Relaxed structures from a DFT study of an O vacancy near the interface of amorphous HfO2 on amorphous InGa3Zn2O8

They can include metastable forms and reference structures, such as a clean host or a free molecule. Learned potentials proposed many of the starting structures, and made any amorphous part.

A periodic cell (Ga30Hf40In10O159Zn20, charge +2), relaxed in r2SCAN:
259
Lattice="11 0 0 0 11 0 0 0 25.96" pbc="T T T"
O 8.026 1.112 0.016
Ga 0.793 4.85 0.233
O 6.25 8.626 0.263
O 0.498 1.254 0.379
O 4.247 0.022 0.6
Ga 1.827 9.309 0.574
O 4.42 5.86 0.652
Zn 4.622 1.935 0.842
O 0.399 8.123 0.946
O 3.481 8.486 0.902
In 9.677 2.333 1.105
O 10.168 5.848 1.065
O 1.778 5.477 1.716
Zn 7.216 1.049 1.779
O 7.09 5.623 1.816
Zn 6.925 7.65 1.869
Ga 4.669 9.741 1.942
In 9.959 9.741 1.869
O 1.18 10.361 1.993
Ga 1.357 1.29 2.116
O 3.04 2.075 2.051
O 8.785 7.998 2.279
O 0.433 2.965 2.409
In 3.554 6.657 2.448
Ga 0.564 6.784 2.36
O 9.268 0.68 2.482
O 5.803 2.198 2.456
Ga 8.875 5.434 2.525
O 6.395 10.447 2.527
O 8.676 3.542 2.558
Zn 2.622 3.838 2.67
Zn 6.027 4.145 2.834
O 5.214 7.951 2.923
O 1.869 7.878 3.102
O 4.243 4.785 3.4
O 3.658 10.328 3.412
Zn 4.234 1.263 3.531
O 10.576 5.771 3.579
Ga 1.855 9.704 3.716
Ga 0.168 4.036 3.911
O 10.33 9.528 4.001
O 1.235 0.737 4.073
O 8.174 6.046 4.227
Zn 8.216 2.702 4.259
Ga 6.823 10.534 4.293
In 9.03 7.934 4.491
In 10.171 0.561 4.591
O 1.87 4.135 4.557
Ga 5.469 7.824 4.75
O 6.637 3.655 4.825
O 3.399 6.72 4.906
O 7.099 8.824 4.868
O 8.08 0.801 5.033
O 10.106 2.982 5.042
O 3.752 2.15 5.138
Ga 3.451 4.888 5.189
O 1.738 9.283 5.541
O 5.7 0.214 5.602
Ga 7.264 5.216 5.558
O 5.891 6.37 5.744
In 2.024 1.368 5.961
Zn 5.21 2.883 6.103
Ga 2.732 7.878 6.118
O 4.543 8.589 6.307
O 9.793 7.905 6.435
O 10.967 0.352 6.578
Zn 0.12 9.296 6.682
Ga 10.533 3.449 6.831
O 4.161 4.443 6.84
Ga 7.193 0.626 6.852
Ga 4.682 10.33 6.88
O 1.213 2.793 7.229
O 8.062 5.108 7.209
O 10.652 5.223 7.185
O 3.08 0.076 7.336
O 6.451 2.225 7.432
Zn 5.694 7.218 7.427
Ga 9.217 6.587 7.589
O 9.339 2.399 7.742
O 2.027 7.43 7.735
O 8.516 10.638 7.734
O 6.054 10.495 8.109
Ga 10.002 0.671 8.21
O 7.473 7.568 8.2
Zn 0.962 5.856 8.347
In 7.777 3.529 8.648
O 0.468 9.799 8.644
Ga 4.248 4.641 8.76
Ga 7.571 9.343 8.799
O 4.573 6.63 8.874
Ga 2.265 10.353 8.856
Zn 1.783 2.661 9
Zn 5.46 1.586 9.086
O 3.813 2.843 9.135
O 10.252 6.869 9.217
Ga 2.894 7.387 9.445
O 6.073 4.591 9.491
O 3.565 9.183 9.473
O 2.414 5.448 9.61
O 1.962 0.781 9.93
Ga 10.786 8.692 10.015
O 9.918 0.948 10.069
O 7.163 2.019 10.052
O 8.993 9.278 10.129
In 6.361 6.602 10.158
O 6.431 8.886 10.347
O 8.87 4.154 10.461
O 4.818 0.619 10.593
O 1.421 7.863 10.603
O 1.144 3.136 10.735
Ga 9.567 5.869 10.69
Ga 4.849 9.823 10.743
Ga 8.298 0.91 11.003
Zn 0.522 0.448 11.139
In 3.361 1.967 11.176
O 8.148 6.86 11.168
Ga 1.867 4.779 11.43
Zn 7.235 3.469 11.54
O 3.578 4.005 11.668
O 10.998 5.327 11.687
Ga 7.949 8.806 11.662
O 5.116 6.689 11.834
O 0.132 9.607 11.853
In 10.278 3.132 12.009
O 7.648 10.666 12.188
O 4.534 9.342 12.439
O 8.349 2.084 12.485
Ga 4.744 5.073 12.513
Ga 1.169 8.046 12.503
O 0.021 1.297 12.821
O 2.132 6.332 12.833
O 2.872 0.95 12.92
O 6.243 4.125 12.967
Zn 5.719 8.009 13.229
O 1.319 3.739 13.308
O 10.606 7.418 13.398
O 7.611 8.24 13.358
Zn 10.402 10.412 13.461
Zn 3.466 10.217 13.674
O 9.728 4.188 13.808
Hf 0.252 5.529 13.867
Hf 7.413 0.804 14.084
Hf 1.6 1.964 14.087
O 2.12 8.63 14.08
O 4.303 5.261 14.355
Zn 8.935 7.485 14.54
O 5.733 2.031 14.702
Hf 3.173 6.927 14.73
O 8.936 10.691 14.712
Hf 5.725 4.023 15.041
O 4.916 7.949 14.989
O 0.532 10.793 15.06
O 8.468 2.146 15.327
O 6.122 10.624 15.292
O 1.652 5.669 15.38
O 3.054 2.481 15.495
O 7.307 5.078 15.591
O 10.056 5.975 15.602
O 3.3 10.597 15.558
O 0.427 2.202 15.745
Hf 9.109 4.112 15.796
Hf 9.946 0.868 16.093
Hf 4.595 1.019 16.113
O 7.939 7.93 16.152
Hf 1.556 9.472 16.173
Hf 6.148 8.875 16.452
O 2.683 7.68 16.627
O 10.977 8.127 16.724
O 5.394 3.949 17.038
Hf 1.813 3.023 17.146
O 10.928 4.136 17.052
Hf 0.659 6.221 17.081
O 10.089 10.406 17.502
O 5.91 1.216 17.638
O 5.451 7.185 17.57
O 8.417 4.288 17.722
Hf 9.112 8.516 17.749
Hf 6.813 5.624 17.822
O 3.459 1.901 17.898
O 9.5 1.856 17.877
O 7.466 9.714 17.932
O 2.127 10.127 17.914
O 2.146 4.848 18.042
O 4.925 9.704 17.989
Hf 3.658 8.081 18.456
O 1.008 1.837 18.577
O 8.209 6.864 18.689
Hf 5.23 2.86 18.819
Hf 10.024 3.668 18.893
O 10.722 5.787 18.917
O 1.621 7.537 19.018
Hf 10.024 0.445 19.25
Hf 6.35 10.944 19.226
Hf 2.61 0.544 19.324
O 6.048 4.767 19.45
O 10.089 8.473 19.577
O 3.798 6.464 19.708
O 6.865 2.102 19.822
Hf 1.735 5.648 19.946
O 4.563 0.959 20.014
O 3.194 9.414 20.131
O 8.32 10.819 20.139
O 0.723 10.814 20.18
O 8.815 4.548 20.274
O 0.667 3.942 20.374
Hf 9.425 6.52 20.441
O 9.794 2.107 20.478
O 4.124 3.476 20.452
Hf 0.934 8.803 20.531
O 6.101 9.774 20.985
O 2.28 1.651 21.159
Hf 4.68 5.348 21.217
Hf 7.576 3.279 21.275
O 0.348 6.832 21.3
O 8.021 7.699 21.348
Hf 0.479 2.338 21.558
O 2.59 5.651 21.794
Hf 8.075 9.64 21.786
Hf 4.318 9.072 21.865
Hf 4.129 2.045 22
O 6.588 4.912 22.012
O 5.26 7.2 22.046
O 10.235 9.521 21.982
O 2.184 8.498 22.237
O 6.149 2.187 22.519
O 9.093 5.717 22.511
O 4.115 10.994 22.508
O 4.171 4.017 22.943
O 8.612 2.84 22.983
Hf 7.205 6.647 22.953
Hf 1.534 6.815 23.111
O 0.378 3.5 23.192
O 0.364 0.948 23.271
O 7.159 8.695 23.539
O 8.6 10.785 23.508
Hf 10.592 10.173 23.791
Hf 9.569 4.399 23.948
O 4.284 8.967 24.011
O 3.074 1.743 24.057
O 0.137 8.213 24.078
Hf 7.019 2.189 24.378
O 3.063 6.462 24.409
O 5.789 6.006 24.5
Hf 3.802 10.876 24.534
O 5.975 0.338 24.596
O 0.227 5.829 24.63
Hf 1.18 2.203 24.692
Hf 4.049 4.556 24.824
O 8.389 6.45 24.813
Hf 7.376 9.988 25.041
O 1.834 10.234 24.961
O 8.014 3.807 25.199
Hf 4.643 7.502 25.339
O 5.394 3.076 25.418
O 2.261 3.85 25.498
Hf 10.021 7.351 25.51
O 10.611 3.494 25.604
O 9.367 9.443 25.682
Zn 7.022 5.294 25.895

A periodic cell (Ga30Hf40In10O159Zn20, charge +1, net moment 1 μB), relaxed in r2SCAN:
259
Lattice="11 0 0 0 11 0 0 0 25.96" pbc="T T T"
O 5.137 3.484 0.094
O 6.254 8.558 0.245
O 0.441 1.313 0.288
Ga 1.768 9.339 0.598
O 4.306 0.051 0.676
Ga 0.689 4.545 0.679
O 4.41 5.957 0.773
O 8.28 10.798 0.769
O 0.232 8.257 0.912
O 3.432 8.536 0.923
In 9.416 2.38 1.038
O 10.215 5.86 1.02
Zn 4.51 1.949 1.068
Zn 6.993 0.953 1.571
O 7.146 5.625 1.561
O 1.762 5.656 1.746
Zn 6.893 7.607 1.859
In 9.843 9.859 1.911
Zn 5.553 4.424 1.96
O 1.179 10.393 1.996
Ga 1.039 1.313 2.109
Ga 4.566 9.736 2.064
O 2.878 1.986 2.183
O 0.572 3.328 2.242
Ga 0.453 6.891 2.312
O 8.745 8 2.304
O 6.049 2.409 2.385
O 10.101 0.975 2.528
Ga 8.797 5.532 2.524
In 3.422 6.758 2.53
O 8.9 3.676 2.689
O 6.147 10.586 2.701
Zn 2.595 3.796 2.83
O 5.198 7.947 2.921
O 1.712 7.953 3.131
O 4.194 4.827 3.382
O 10.462 5.932 3.587
O 3.53 10.151 3.554
Zn 7.511 2.765 3.693
Zn 3.632 1.048 3.75
Ga 1.645 9.729 3.779
Ga 0.069 4.174 3.89
O 10.214 9.643 4.035
O 1.294 0.728 4.188
O 7.984 6.096 4.178
Ga 6.73 10.566 4.406
In 8.975 7.953 4.486
In 10.147 0.77 4.626
O 1.797 4.331 4.598
O 8.022 0.923 4.842
Ga 5.425 7.821 4.768
O 3.404 6.844 4.886
O 7.039 8.836 4.888
O 10.282 2.97 5.038
O 6.634 3.521 5.169
Ga 3.425 5.003 5.206
O 3.612 2.113 5.278
Ga 7.187 5.185 5.543
O 1.624 9.286 5.613
O 5.801 0.269 5.841
O 5.809 6.351 5.771
In 1.909 1.3 6.146
Zn 5.064 2.905 6.186
Ga 2.731 7.97 6.157
O 9.718 7.89 6.437
O 4.539 8.643 6.361
O 10.851 0.328 6.623
Ga 7.408 1.073 6.687
Zn 0.011 9.29 6.701
Ga 10.434 3.435 6.809
O 4.024 4.493 6.885
Ga 4.751 10.359 7.04
O 7.962 5.177 7.241
O 10.547 5.181 7.27
O 3.063 0.017 7.405
O 1.03 2.705 7.382
Zn 5.649 7.217 7.447
O 9.078 2.327 7.532
O 6.302 2.268 7.561
Ga 9.128 6.613 7.619
O 2.037 7.39 7.744
O 8.311 10.754 7.716
Ga 9.882 0.67 8.205
O 7.409 7.622 8.231
Zn 0.936 5.845 8.31
O 5.809 10.392 8.52
In 7.675 3.586 8.644
O 0.438 9.769 8.659
Ga 4.197 4.636 8.809
Ga 7.451 9.411 8.815
O 4.549 6.625 8.918
Ga 2.225 10.311 8.904
Zn 1.778 2.658 9.069
Zn 5.483 1.453 9.157
O 3.784 2.826 9.168
O 10.213 6.894 9.213
Ga 2.859 7.362 9.473
O 6.023 4.598 9.592
O 2.377 5.421 9.622
O 3.485 9.15 9.583
O 1.971 0.755 9.975
O 9.909 1.007 10.031
Ga 10.733 8.675 10.008
O 7.179 2.029 10.064
O 8.95 9.337 10.096
In 6.343 6.624 10.191
O 8.869 4.152 10.42
O 6.428 8.829 10.459
O 1.356 7.812 10.611
Ga 9.569 5.859 10.674
Ga 4.86 9.835 10.714
O 4.876 0.652 10.78
O 1.131 3.116 10.796
Ga 8.301 0.916 11.001
Zn 0.494 0.441 11.125
In 3.363 1.959 11.205
O 8.166 6.857 11.179
Ga 1.862 4.771 11.443
Zn 7.213 3.464 11.515
O 3.57 3.993 11.697
O 10.988 5.318 11.69
Ga 7.962 8.801 11.659
O 0.101 9.594 11.839
O 5.105 6.671 11.877
In 10.257 3.136 11.997
O 7.693 10.668 12.198
O 4.52 9.325 12.423
O 8.345 2.094 12.484
Ga 4.752 5.049 12.528
Ga 1.165 8.033 12.492
O 10.984 1.284 12.809
O 2.137 6.314 12.828
O 2.839 0.916 12.927
O 6.274 4.129 12.978
Zn 5.726 8.031 13.208
O 1.317 3.733 13.328
O 10.618 7.41 13.408
O 7.621 8.246 13.363
Zn 10.4 10.386 13.453
Zn 3.454 10.197 13.647
O 9.729 4.189 13.796
Hf 0.271 5.518 13.865
Hf 7.432 0.785 14.064
Hf 1.566 1.936 14.06
O 2.123 8.604 14.073
O 4.327 5.227 14.381
Zn 8.952 7.464 14.507
O 5.748 2.016 14.682
Hf 3.206 6.915 14.712
O 8.946 10.658 14.705
Hf 5.776 4.006 15.03
O 4.956 7.918 14.991
O 0.578 10.789 15.03
O 8.482 2.122 15.308
O 6.142 10.596 15.267
O 1.698 5.653 15.365
O 3.051 2.419 15.463
O 7.362 5.048 15.611
O 10.102 5.941 15.609
O 3.334 10.536 15.552
O 0.407 2.205 15.718
Hf 9.175 4.061 15.787
Hf 9.969 0.837 16.065
Hf 4.608 0.98 16.066
O 7.985 7.901 16.129
Hf 1.582 9.46 16.169
Hf 6.194 8.844 16.423
O 2.74 7.665 16.619
O 0.03 8.088 16.706
O 5.433 3.945 17.041
O 0 4.116 17.033
Hf 1.858 2.996 17.101
Hf 0.718 6.195 17.065
O 10.176 10.355 17.442
O 5.913 1.163 17.59
O 5.528 7.128 17.568
O 8.498 4.232 17.708
Hf 9.166 8.485 17.709
O 9.543 1.793 17.837
Hf 6.901 5.559 17.791
O 3.497 1.882 17.866
O 7.532 9.702 17.898
O 2.145 10.119 17.913
O 2.213 4.807 18.022
O 4.985 9.638 17.974
Hf 3.749 8.013 18.443
O 1.065 1.812 18.527
O 8.294 6.827 18.64
Hf 5.251 2.8 18.778
Hf 10.136 3.603 18.863
O 10.815 5.764 18.907
O 1.715 7.498 18.997
Hf 10.07 0.358 19.213
Hf 6.396 10.918 19.2
Hf 2.65 0.53 19.305
O 6.26 4.626 19.464
O 10.163 8.492 19.549
O 6.918 2.04 19.705
O 3.87 6.368 19.689
Hf 1.784 5.588 19.923
O 4.592 0.93 19.976
O 3.263 9.392 20.107
O 8.364 10.779 20.125
O 8.946 4.544 20.209
O 0.766 10.788 20.207
O 9.914 2.036 20.341
O 0.741 3.886 20.355
Hf 9.488 6.541 20.411
O 4.238 3.466 20.476
Hf 1.052 8.764 20.48
Hf 7.498 3.446 21.01
O 6.122 9.791 20.975
O 2.333 1.637 21.159
Hf 4.649 5.352 21.299
O 0.425 6.834 21.264
O 8.003 7.702 21.252
Hf 0.488 2.258 21.544
O 2.631 5.576 21.795
Hf 8.087 9.612 21.776
Hf 4.35 9.104 21.905
Hf 4.133 2.053 22.036
O 6.56 4.934 22.025
O 5.24 7.227 22.044
O 10.199 9.447 22.073
O 2.268 8.482 22.184
O 6.229 2.14 22.329
O 9.088 5.772 22.384
O 4.221 0.039 22.597
O 8.78 2.895 22.565
Hf 7.229 6.652 22.929
O 4.213 3.943 23.031
O 0.418 3.476 23.132
Hf 1.579 6.779 23.11
O 0.371 0.927 23.252
O 8.493 0.038 23.488
O 7.201 8.673 23.467
Hf 7.45 1.81 23.794
Hf 9.615 4.39 23.792
Hf 10.743 10.073 23.822
O 3.111 1.776 24.122
O 4.341 9.018 24.072
O 0.514 8.23 24.169
O 0.147 5.804 24.309
O 3.078 6.453 24.442
O 5.793 6.023 24.509
Hf 3.837 10.913 24.634
Hf 1.165 2.233 24.67
O 8.463 6.218 24.725
O 6.187 0.479 24.781
O 7.948 3.453 24.887
Hf 3.925 4.559 24.904
O 1.89 10.316 24.991
O 9.375 9.149 25.112
Hf 7.399 9.857 25.114
Hf 10.139 7.222 25.356
Hf 4.649 7.486 25.385
O 10.5 3.546 25.551
O 2.143 3.868 25.58
Zn 7.07 5.012 25.675

A periodic cell (Ga30Hf40In10O159Zn20, charge +2), relaxed in r2SCAN:
259
Lattice="11 0 0 0 11 0 0 0 25.96" pbc="T T T"
O 7.89 0.954 0.106
O 5.108 3.509 0.14
O 0.364 1.24 0.278
O 6.284 8.592 0.251
Zn 3.89 2.06 0.566
Ga 1.792 9.258 0.61
O 4.565 0.146 0.666
Ga 0.614 4.525 0.748
O 4.336 5.99 0.75
O 0.355 8.073 0.949
O 3.526 8.644 0.89
In 9.388 2.245 0.962
O 10.139 5.767 1.08
Zn 6.357 1.03 1.3
O 7.053 5.588 1.591
O 1.753 5.54 1.881
Zn 6.895 7.568 1.863
In 9.957 9.724 1.912
Zn 5.547 4.237 2.037
Ga 4.672 9.736 2.05
O 1.174 10.344 1.978
Ga 0.986 1.275 2.136
O 2.777 1.996 2.114
O 8.763 7.979 2.213
O 0.416 3.254 2.28
O 9.918 0.798 2.425
Ga 0.526 6.843 2.428
O 8.589 3.48 2.452
Ga 8.75 5.352 2.476
O 6.399 10.449 2.541
O 5.747 2.257 2.643
In 3.477 6.694 2.567
Zn 2.581 3.773 2.836
O 5.2 7.943 2.937
O 1.835 7.981 3.1
O 4.201 4.779 3.395
Zn 4.133 1.326 3.52
O 3.662 10.364 3.469
O 10.468 5.867 3.619
Zn 7.419 2.6 3.718
Ga 1.851 9.801 3.736
Ga 0.13 4.145 3.966
O 10.157 9.567 4.046
O 1.204 0.729 4.094
O 8.001 5.993 4.118
Ga 6.809 10.511 4.313
In 8.99 7.848 4.449
In 10.115 0.698 4.587
O 1.834 4.226 4.639
O 8.029 0.893 4.825
Ga 5.478 7.804 4.776
O 7.091 8.787 4.843
O 3.378 6.763 4.896
O 10.209 2.951 4.999
O 3.666 2.103 5.188
O 6.62 3.482 5.169
Ga 3.461 4.938 5.232
Ga 7.207 5.127 5.528
O 1.699 9.302 5.544
O 5.832 0.195 5.747
O 5.843 6.317 5.746
In 1.969 1.278 6.017
Ga 2.74 7.938 6.135
Zn 5.069 2.855 6.217
O 4.555 8.601 6.32
O 9.763 7.816 6.393
O 10.87 0.289 6.558
Zn 0.026 9.266 6.598
Ga 7.403 0.971 6.684
Ga 10.445 3.36 6.795
O 4.061 4.457 6.904
Ga 4.767 10.33 6.977
O 7.987 5.131 7.218
O 10.574 5.114 7.249
O 3.088 0.011 7.347
O 1.071 2.64 7.306
Zn 5.666 7.155 7.44
O 6.325 2.194 7.546
O 9.108 2.263 7.536
Ga 9.157 6.564 7.598
O 2.03 7.385 7.719
O 8.356 10.677 7.678
Ga 9.93 0.588 8.181
O 7.427 7.579 8.216
Zn 0.947 5.813 8.29
O 5.848 10.375 8.439
In 7.701 3.534 8.628
O 0.432 9.77 8.61
Ga 4.214 4.611 8.831
Ga 7.465 9.37 8.797
Ga 2.235 10.309 8.849
O 4.558 6.605 8.915
Zn 1.782 2.619 9.019
Zn 5.498 1.401 9.148
O 3.795 2.801 9.16
O 10.233 6.862 9.187
Ga 2.861 7.353 9.451
O 3.493 9.141 9.54
O 6.052 4.575 9.573
O 2.385 5.417 9.608
O 1.978 0.735 9.943
O 9.919 0.965 10.01
Ga 10.75 8.665 9.977
O 7.184 2.002 10.062
O 8.966 9.303 10.086
In 6.364 6.604 10.185
O 8.884 4.135 10.411
O 6.436 8.825 10.442
O 1.361 7.816 10.597
Ga 9.583 5.846 10.659
Ga 4.845 9.796 10.719
O 4.865 0.611 10.758
O 1.141 3.102 10.755
Ga 8.323 0.901 10.997
Zn 0.507 0.434 11.109
In 3.365 1.947 11.182
O 8.183 6.845 11.175
Ga 1.866 4.752 11.421
Zn 7.217 3.452 11.498
O 3.584 3.995 11.666
O 0.005 5.313 11.681
Ga 7.975 8.788 11.657
O 0.121 9.598 11.846
O 5.131 6.666 11.871
In 10.269 3.136 11.989
O 7.721 10.656 12.204
O 4.501 9.292 12.426
O 8.358 2.089 12.48
Ga 4.75 5.049 12.521
Ga 1.173 8.043 12.49
O 0.007 1.29 12.796
O 2.153 6.334 12.836
O 2.861 0.935 12.933
O 6.278 4.124 12.96
Zn 5.735 8.018 13.218
O 1.345 3.739 13.304
O 10.627 7.41 13.408
O 7.629 8.236 13.365
Zn 10.422 10.405 13.453
Zn 3.467 10.21 13.648
O 9.758 4.192 13.801
Hf 0.294 5.527 13.858
Hf 7.452 0.791 14.069
Hf 1.573 1.947 14.062
O 2.123 8.617 14.099
O 4.348 5.241 14.378
Zn 8.955 7.462 14.519
O 5.761 2.028 14.695
Hf 3.216 6.925 14.722
O 8.974 10.677 14.716
Hf 5.816 4.027 15.008
O 4.966 7.932 15.009
O 0.603 10.834 15.048
O 8.489 2.135 15.318
O 6.163 10.614 15.295
O 1.714 5.654 15.378
O 3.044 2.418 15.484
O 7.399 5.063 15.598
O 10.124 5.956 15.613
O 3.368 10.547 15.558
O 0.39 2.265 15.71
Hf 9.208 4.069 15.79
Hf 9.983 0.865 16.077
Hf 4.622 1.005 16.078
O 7.99 7.919 16.156
Hf 1.602 9.484 16.169
Hf 6.199 8.861 16.446
O 2.736 7.675 16.642
O 0.039 8.118 16.728
O 5.462 3.974 17.028
Hf 1.865 3.036 17.11
O 0.013 4.147 17.069
Hf 0.723 6.218 17.067
O 10.187 10.388 17.465
O 5.927 1.185 17.623
O 5.519 7.155 17.592
O 8.519 4.274 17.714
Hf 9.18 8.517 17.73
Hf 6.918 5.592 17.787
O 9.548 1.828 17.858
O 3.517 1.939 17.898
O 7.54 9.729 17.926
O 2.191 10.153 17.911
O 4.999 9.66 18.032
O 2.213 4.851 18.053
O 1.075 1.833 18.525
Hf 3.741 8.044 18.459
O 8.296 6.863 18.669
Hf 5.297 2.857 18.761
Hf 10.123 3.638 18.884
O 10.809 5.81 18.928
O 1.709 7.552 19.054
Hf 10.081 0.399 19.23
Hf 6.409 10.939 19.223
Hf 2.64 0.571 19.303
O 6.307 4.649 19.447
O 10.145 8.535 19.596
O 3.862 6.4 19.729
O 6.921 2.066 19.759
Hf 1.769 5.641 19.945
O 4.596 0.975 20.026
O 3.246 9.416 20.146
O 8.371 10.811 20.144
O 0.787 10.826 20.204
O 8.942 4.557 20.255
O 9.932 2.068 20.379
O 0.738 3.933 20.376
Hf 9.468 6.559 20.423
O 4.285 3.531 20.467
Hf 1.026 8.811 20.54
Hf 7.499 3.45 21.088
O 6.127 9.867 21.067
O 2.342 1.722 21.17
Hf 4.606 5.406 21.345
O 0.38 6.862 21.311
O 8.016 7.746 21.302
Hf 0.507 2.329 21.57
O 2.598 5.639 21.848
Hf 8.145 9.661 21.8
Hf 4.225 2.06 21.918
Hf 4.338 9.139 21.892
O 6.525 4.957 22.05
O 5.269 7.274 22.04
O 10.229 9.576 22.112
O 2.211 8.511 22.257
O 6.254 2.165 22.42
O 9.051 5.77 22.433
O 4.007 0.084 22.616
O 8.774 2.875 22.662
Hf 7.222 6.677 22.943
O 4.119 3.876 23.068
O 0.407 3.527 23.181
Hf 1.488 6.831 23.157
O 0.473 0.955 23.287
O 8.598 0.037 23.562
O 7.372 8.704 23.57
Hf 7.478 1.795 23.943
Hf 9.59 4.417 23.852
Hf 10.698 10.194 23.916
O 4.373 8.961 24.012
O 0.216 8.244 24.15
O 6.041 0.281 24.455
O 0.098 5.83 24.469
O 5.739 6.02 24.499
O 3.026 6.505 24.461
O 3.115 1.745 24.636
Hf 3.873 10.826 24.622
Hf 1.128 2.27 24.732
O 8.395 6.279 24.783
Hf 3.886 4.62 24.91
O 7.948 3.517 24.952
O 1.874 10.184 24.994
Hf 7.394 9.931 25.133
Hf 4.649 7.507 25.397
Hf 10.039 7.236 25.485
O 10.47 3.484 25.583
O 2.102 3.931 25.641
O 9.405 9.454 25.631
Zn 6.997 5.03 25.7
